Relaxed point defects in HgCd4S5 (R3m)

Each is one defect in a periodic cell, named by the atoms that it adds and removes. Nearby atoms may have rearranged, and its site needn't be the most stable one. Unless it was free, the lattice is the bulk crystal's, which may come from another functional.

One interstitial Mg atom (Cd28Hg7MgS35), relaxed in r2SCAN+rVV10 with the lattice free:
71
Lattice="-2.099 -10.7558 0.0082 8.3466 -7.1609 0.0336 -8.3144 -9.5895 17.0223" pbc="T T T"
Hg 3.96 -14.514 0.108
Hg -2 -10.769 0.069
Hg 1.802 -10.68 0.088
Hg 0.255 -6.961 0.118
Hg 4.348 -7.058 0.241
Hg -0.6 -4.415 0.589
S 0.073 -14.369 2.486
S 4.251 -14.386 2.616
S -1.998 -10.768 2.608
S 2.178 -10.817 2.589
S 4.259 -7.194 2.712
S 6.334 -10.741 2.754
S 0.147 -7.242 2.756
Cd 0.077 -12.007 3.412
Cd -1.983 -8.379 3.446
Cd 4.282 -19.116 3.516
Cd 2.12 -15.503 3.461
Cd 4.279 -11.98 3.451
Cd 2.192 -8.464 3.525
Cd 0.109 -4.807 3.539
S 2.146 -15.521 5.993
S 4.258 -11.968 6.002
S -4.092 -11.935 6.024
S 0.071 -11.948 5.951
S -2.015 -8.366 5.994
S -1.979 -15.537 6.065
S 2.207 -8.422 6.053
Cd 0.101 -16.769 6.836
Cd -2.003 -13.117 6.833
Cd 2.151 -13.116 6.818
Cd 0.07 -9.558 6.824
Cd -4.114 -9.53 6.815
Cd -1.995 -5.968 6.824
Cd 2.205 -20.341 6.889
S 2.182 -20.299 9.428
S 0.088 -16.772 9.369
S -4.093 -16.713 9.377
S -2 -13.119 9.37
S 2.141 -13.097 9.351
S 0.077 -9.558 9.369
S -4.122 -9.518 9.351
Cd 0.082 -14.363 10.119
Cd -4.12 -7.11 10.142
Cd 0.08 -21.464 10.236
Cd -2.015 -17.917 10.212
Cd -4.072 -14.316 10.217
Cd -2.042 -10.709 10.164
Cd 2.181 -17.898 10.27
S 0.069 -14.417 12.65
S -4.156 -21.43 12.717
S -6.273 -17.831 12.688
S 0.068 -21.479 12.783
S -2.009 -17.918 12.757
S -4.071 -14.285 12.753
S -6.166 -10.712 12.773
Cd -2.059 -22.748 13.31
Cd -4.184 -18.983 13.457
Cd 0.085 -19.072 13.639
Cd -6.162 -15.468 13.603
Cd -2.022 -15.511 13.589
Cd -4.091 -11.906 13.637
Cd -6.189 -8.314 13.61
S -2.316 -23.089 15.826
S -4.411 -18.956 16.04
Hg -3.141 -20.911 16.121
S -1.952 -15.653 16.127
S -5.907 -15.44 16.112
S -8.064 -11.904 16.111
S -6.26 -22.67 16.199
S -8.359 -18.879 16.167
Mg -6.116 -13.142 16.991

One interstitial N atom (Cd28Hg7NS35, net moment 1 μB), relaxed in r2SCAN+rVV10 with the lattice free:
71
Lattice="-10.3667 -3.5676 0.0466 8.3126 -7.1905 -0.0505 -8.3641 -9.5284 16.9988" pbc="T T T"
Hg -4.504 -7 0.103
Hg 1.774 -3.665 0.252
Hg -6.434 -3.218 0.306
S -2.036 -10.806 2.479
S -4.13 -7.19 2.529
S 0.041 -7.182 2.481
S 4.193 -7.212 2.465
S -2.055 -3.609 2.522
S -6.194 -3.574 2.737
S -8.291 -7.212 2.762
Cd -2.009 -8.418 3.282
Cd -4.108 -11.975 3.361
Cd -6.164 -8.435 3.431
Cd 2.116 -8.306 3.392
Cd -4.076 -4.806 3.427
Cd -0.049 -4.849 3.444
Cd -8.317 -4.773 3.463
S -2.056 -8.394 5.835
S -4.115 -11.969 5.9
S 0.024 -11.964 5.944
S 2.11 -8.357 5.915
S -10.371 -8.381 6.012
S -6.193 -8.373 5.958
S -4.128 -4.807 5.953
Cd 0.024 -9.549 6.726
Cd -6.187 -13.157 6.76
Cd -2.052 -13.166 6.767
Cd -4.107 -9.578 6.757
Cd -8.27 -9.544 6.835
Cd -6.211 -5.979 6.809
Cd -2.068 -6.043 6.783
S -6.184 -13.161 9.29
S -2.04 -13.167 9.297
S -4.117 -9.565 9.287
S 0.065 -9.554 9.255
S -6.204 -5.982 9.341
S -12.418 -9.613 9.353
S -8.27 -9.558 9.362
Cd -4.118 -14.396 10.08
Cd -6.185 -10.769 10.15
Cd -2.013 -10.747 10.058
Cd -8.252 -14.343 10.172
Cd -10.33 -10.761 10.24
Cd -8.278 -7.164 10.21
Cd -4.139 -7.189 10.192
S -4.101 -14.453 12.607
S -12.304 -14.282 12.63
S 0.062 -14.381 12.686
S -8.248 -14.336 12.708
S -6.105 -10.817 12.672
S -10.308 -10.781 12.771
S -14.503 -10.729 12.773
Cd -3.926 -12.049 13.302
Cd -2.017 -15.568 13.533
Cd -10.306 -15.545 13.568
Cd -6.19 -15.515 13.574
Cd -8.182 -11.954 13.586
Cd -12.425 -11.935 13.578
Cd -6.169 -8.444 13.552
N -3.771 -12.147 15.525
S -5.15 -11.412 16.014
S -8.453 -18.939 16.068
S -10.542 -15.546 16.082
S -6.208 -15.444 16.118
S -2.128 -15.439 16.055
S -12.66 -11.955 16.124
S -8.52 -11.95 16.107
Hg -4.082 -16.755 16.87
Hg -8.38 -16.484 16.894
Hg -10.604 -13.192 16.944
Hg -8.411 -9.535 16.89
